Relaxed structures: Y3Si5 on CdSe(10-10)

The contact is strained to fit the semiconductor's face, in one or more orientations, and the learned potential PET-MAD chose the terminations. DFT then relaxed each cell, with the semiconductor's middle held.

A periodic cell with two interfaces (Cd26Se29Si25Y19), relaxed in r2SCAN:
99
Lattice="4.3461 7.0889 0 -4.3461 7.0889 0 -2.2839 -0.1276 42.1898" pbc="T T T"
Se 0 0.879 0.627
Cd 0 3.544 0.627
Se 0 7.968 0.627
Cd 0 10.633 0.627
Se 0 4.424 3.136
Cd -4.346 7.089 3.136
Cd 0 7.088 3.136
Se 0 11.513 3.136
Cd -2.173 3.544 4.391
Se -2.173 7.968 4.391
Se 2.173 7.968 4.391
Cd -2.173 10.633 4.391
Se 2.022 4.378 6.947
Cd -2.249 6.978 6.86
Cd 2.128 7.03 6.85
Se -2.046 4.351 6.959
Cd -0.017 10.637 7.904
Se -0.076 8.002 7.964
Se -0.04 0.863 8.083
Cd -0.056 3.503 8.663
Cd 0.879 7.22 10.274
Cd -0.587 13.871 10.369
Cd 1.851 4.647 10.503
Se 0.167 11.266 10.508
Cd -0.339 3.458 11.792
Se -0.137 0.93 12.633
Se -0.159 7.962 12.592
Y -0.107 10.629 13.248
Se 1.75 4.613 13.542
Se -1.98 4.609 13.605
Y -2.283 7.37 14.433
Y 2.02 7.378 14.437
Si -0.119 9.043 16.009
Si -0.115 1.676 16.219
Si -4.465 6.298 16.162
Si -0.119 6.499 16.268
Y -2.215 3.991 16.395
Y -2.36 11.089 16.378
Y -2.275 7.485 18.123
Y 2.045 7.484 18.124
Si -0.111 5.085 18.185
Si -0.114 12.207 18.197
Si -0.118 9.778 18.317
Si -0.112 2.614 18.453
Y -2.287 4.077 20.058
Si -0.112 6.538 20.086
Si -4.46 6.55 20.111
Y -2.284 11.164 20.058
Si -0.111 2.584 21.549
Si -0.113 9.639 21.507
Si -0.112 5.019 21.944
Si -0.112 12.087 21.944
Y -2.285 7.519 22.008
Y 2.063 7.518 22.009
Si -0.113 1.857 23.837
Y -2.308 4.079 23.817
Si -4.454 6.537 23.76
Si -0.112 8.845 23.762
Y -2.261 11.168 23.817
Si -0.109 6.434 23.876
Si -0.11 3.203 25.739
Si -0.109 10.148 25.701
Si -4.459 5.479 25.843
Y -2.336 7.814 25.762
Y 2.113 7.814 25.762
Si -0.113 5.572 26.117
Y -2.406 4.214 27.554
Y -2.162 11.303 27.554
Si -0.113 8.987 27.696
Si -4.457 6.725 27.846
Si -4.459 9.165 27.775
Y -2.199 1.13 29.628
Y -2.371 8.218 29.627
Se -2.267 3.981 30.366
Se -2.302 11.07 30.366
Se -0.112 7.666 31.345
Se -4.458 7.724 31.514
Cd -0.111 3.318 31.742
Cd -0.112 10.38 31.659
Cd -0.111 6.954 33.923
Cd -4.457 6.915 34.046
Se -4.457 4.25 34.102
Se -0.111 4.297 34.15
Se -2.303 0.706 35.258
Cd -2.288 3.355 35.33
Se -2.265 7.795 35.258
Cd -2.28 10.445 35.33
Se -2.284 4.296 37.799
Cd -2.284 6.961 37.799
Cd 2.062 6.961 37.799
Se -2.284 11.385 37.799
Cd -0.111 3.416 39.053
Se -4.457 7.841 39.053
Se -0.111 7.841 39.053
Cd -0.111 10.505 39.053
Se -4.457 4.296 41.562
Se -0.111 4.296 41.562
Cd -4.457 6.961 41.562
Cd -0.111 6.961 41.562

A periodic cell with two interfaces (Cd22Se26Si22Y18), relaxed in r2SCAN:
88
Lattice="4.3461 7.0889 0 -4.3461 7.0889 0 -0.07 -1.4737 37.2883" pbc="T T T"
Se 0 0.879 0.627
Cd 0 3.544 0.627
Se 0 7.968 0.627
Cd 0 10.633 0.627
Cd 0 0 3.136
Se 0 4.424 3.136
Cd 0 7.088 3.136
Se 0 11.513 3.136
Cd -2.173 3.544 4.391
Cd 2.173 3.544 4.391
Se -2.173 7.968 4.391
Se 2.173 7.968 4.391
Se -2.191 4.428 6.891
Se 2.155 4.428 6.891
Cd -2.19 7.092 6.864
Cd 2.156 7.092 6.864
Cd -0.019 3.594 8.213
Cd -0.019 10.683 8.213
Se -0.015 0.914 8.305
Se -0.015 8.003 8.305
Y -2.229 7.102 10.414
Y 2.117 7.102 10.414
Se -0.045 4.953 10.488
Se -0.045 12.042 10.488
Si -0.063 1.261 12.051
Si -0.063 8.351 12.05
Y -2.237 3.543 12.195
Y 2.11 3.543 12.195
Si -0.067 4.858 13.89
Si -0.067 11.947 13.89
Si -0.065 2.442 14.061
Si -0.065 9.531 14.062
Y -2.239 7.197 14.225
Y 2.106 7.197 14.225
Y -2.239 3.501 15.949
Y 2.105 3.501 15.949
Si -0.067 5.842 16.048
Si -0.067 12.929 16.049
Si -0.067 1.178 16.074
Si -0.067 8.268 16.077
Si -0.067 4.229 17.898
Y -2.241 6.877 17.88
Y 2.105 6.877 17.88
Si -0.067 11.311 17.899
Si -0.067 1.811 18.583
Si -0.067 8.893 18.597
Y -2.24 3.469 19.741
Y 2.105 3.469 19.741
Si -0.068 5.706 19.785
Si -0.068 12.794 19.783
Si -0.068 2.097 21.195
Si -0.068 9.188 21.197
Y -2.24 6.64 21.67
Y 2.106 6.64 21.67
Si -0.067 4.443 21.887
Si -0.067 11.534 21.887
Si -0.067 0.857 23.089
Si -0.067 7.946 23.089
Y -2.24 2.866 23.334
Y 2.106 2.866 23.334
Y -0.068 5.783 24.778
Y -0.068 12.872 24.778
Se -0.069 3.142 25.612
Se -0.069 10.231 25.612
Se -2.241 6.456 26.542
Se 2.105 6.456 26.542
Cd -2.243 9.069 26.792
Cd 2.103 9.069 26.792
Cd -2.243 5.6 29.063
Cd 2.103 5.6 29.063
Se -2.244 2.939 29.226
Se 2.102 2.939 29.226
Se -0.07 -0.64 30.359
Cd -0.071 2.008 30.424
Se -0.07 6.449 30.359
Cd -0.071 9.097 30.424
Se -0.07 2.95 32.897
Cd -0.07 5.615 32.897
Se -0.07 10.039 32.897
Cd -0.07 12.704 32.897
Se -2.243 6.495 34.152
Se 2.103 6.495 34.152
Cd -2.243 9.159 34.152
Cd 2.103 9.159 34.152
Se -2.243 2.95 36.661
Se 2.103 2.95 36.661
Cd -2.243 5.615 36.661
Cd 2.103 5.615 36.661
